Relaxed crystal structures

V4BeC2 (Cmcm), relaxed in r2SCAN:
{"group": "Cmcm", "cell": {"a": 2.978, "b": 9.583, "c": 10.121}, "sites": [["V", "4a", 0, 0, 0], ["V", "4c", 0, 0.4275, 0.25], ["V", "8f", 0, 0.2647, 0.6117], ["Be", "4c", 0, 0.1097, 0.25], ["C", "8f", 0, 0.3638, 0.0625]]}

Ho4C2As (Cmcm), relaxed in r2SCAN:
{"group": "Cmcm", "cell": {"a": 3.741, "b": 12.022, "c": 12.331}, "sites": [["Ho", "4a", 0, 0, 0], ["Ho", "4c", 0, 0.4344, 0.25], ["Ho", "8f", 0, 0.2643, 0.6079], ["C", "8f", 0, 0.3643, 0.0596], ["As", "4c", 0, 0.1104, 0.25]]}

Mo4BeC2 (Cmcm), relaxed in r2SCAN:
{"group": "Cmcm", "cell": {"a": 3.124, "b": 10.041, "c": 10.46}, "sites": [["Mo", "4a", 0, 0, 0], ["Mo", "4c", 0, 0.4347, 0.25], ["Mo", "8f", 0, 0.2658, 0.6154], ["Be", "4c", 0, 0.1075, 0.25], ["C", "8f", 0, 0.3638, 0.0622]]}
